Relaxed surfaces of Y2Zn2Te (P-6m2)

Miller indices refer to the conventional cell with roughly a = 4.3 Å, c = 7.7 Å. A slab's termination, or an adsorbate's site, needn't be the most stable one. Unless it was free, the lattice is the bulk crystal's, which may come from another functional.

A (0001) slab (2 Te, 4 Y and 4 Zn atoms), relaxed in RPBE with the first 4 atoms held:
10
Lattice="4.3568 0 0 0 7.5463 0 0 0 23.0299" pbc="T T F"
Zn 2.178 1.258 11.515
Zn 0 2.515 11.515
Zn 0 5.031 11.515
Zn 2.178 6.289 11.515
Te 2.178 6.165 7.826
Y 0 7.455 9.518
Y 2.178 3.808 9.778
Y 0 0.035 13.251
Y 2.178 3.682 13.511
Te 0 2.392 15.204

A (0001) slab with N added as an adsorbate (1 N, 4 Te, 8 Y and 8 Zn atoms), relaxed in RPBE with the first 14 atoms held:
21
Lattice="4.3568 7.5463 0 -4.3568 7.5463 0 0 0 23.0299" pbc="T T F"
Te -2.178 6.165 6.576
Te 2.178 6.165 6.576
Y 0 7.455 8.268
Y 0 15.001 8.268
Y -2.178 3.808 8.528
Y 2.178 3.808 8.528
Zn 0 2.515 10.265
Zn 0 5.031 10.265
Zn -2.178 6.289 10.265
Zn 2.178 6.289 10.265
Zn -2.178 8.804 10.265
Zn 2.178 8.804 10.265
Zn 0 10.062 10.265
Zn 0 12.577 10.265
Y -4.011 7.453 12.287
Y -0.346 7.453 12.287
Y -2.178 11.238 12.265
Y -2.178 4.104 12.433
N -2.178 6.331 12.625
Te -0.018 2.496 13.948
Te 0.018 10.042 13.948

A (0001) slab (4 Te, 8 Y and 8 Zn atoms), relaxed in RPBE with the first 14 atoms held:
20
Lattice="4.3568 7.5463 0 -4.3568 7.5463 0 0 0 23.0299" pbc="T T F"
Te -2.178 6.165 6.576
Te 2.178 6.165 6.576
Y 0 7.455 8.268
Y 0 15.001 8.268
Y -2.178 3.808 8.528
Y 2.178 3.808 8.528
Zn 0 2.515 10.265
Zn 0 5.031 10.265
Zn -2.178 6.289 10.265
Zn 2.178 6.289 10.265
Zn -2.178 8.804 10.265
Zn 2.178 8.804 10.265
Zn 0 10.062 10.265
Zn 0 12.577 10.265
Y 0 0.033 12.016
Y 0 7.579 12.016
Y -2.178 11.231 12.275
Y 2.178 11.23 12.274
Te 0 2.389 13.965
Te 0 9.935 13.965

A (0001) slab with Te beyond the crystal's formula (3 Te, 4 Y and 4 Zn atoms), relaxed in r2SCAN:
11
Lattice="4.256 0 0 -2.128 3.6858 0 0 0 30.8446" pbc="T T F"
Te 0 2.457 7.896
Y 0 0 9.518
Zn 0 2.457 11.463
Zn 2.128 1.229 11.69
Y 0 0 13.42
Te 0 2.457 15.422
Y 0 0 17.424
Zn 2.128 1.229 19.155
Zn 0 2.457 19.381
Y 0 0 21.327
Te 0 2.457 22.949

A (0001) slab (4 Te, 8 Y and 8 Zn atoms), relaxed in r2SCAN:
20
Lattice="4.256 0 0 0 7.3715 0 0 0 30.8446" pbc="T T F"
Te 2.128 6.106 7.859
Y 0 7.28 9.634
Y 2.128 3.787 9.771
Zn 0 2.449 11.323
Zn 2.128 1.25 11.543
Zn 2.128 6.158 11.638
Zn 0 4.902 11.651
Y 0 0.012 13.39
Y 2.128 3.681 13.439
Te 0 2.454 15.422
Te 2.128 6.157 15.422
Y 2.128 3.681 17.406
Y 0 0.012 17.455
Zn 0 4.902 19.194
Zn 2.128 6.158 19.207
Zn 2.128 1.25 19.301
Zn 0 2.449 19.522
Y 2.128 3.787 21.073
Y 0 7.28 21.21
Te 2.128 6.106 22.986
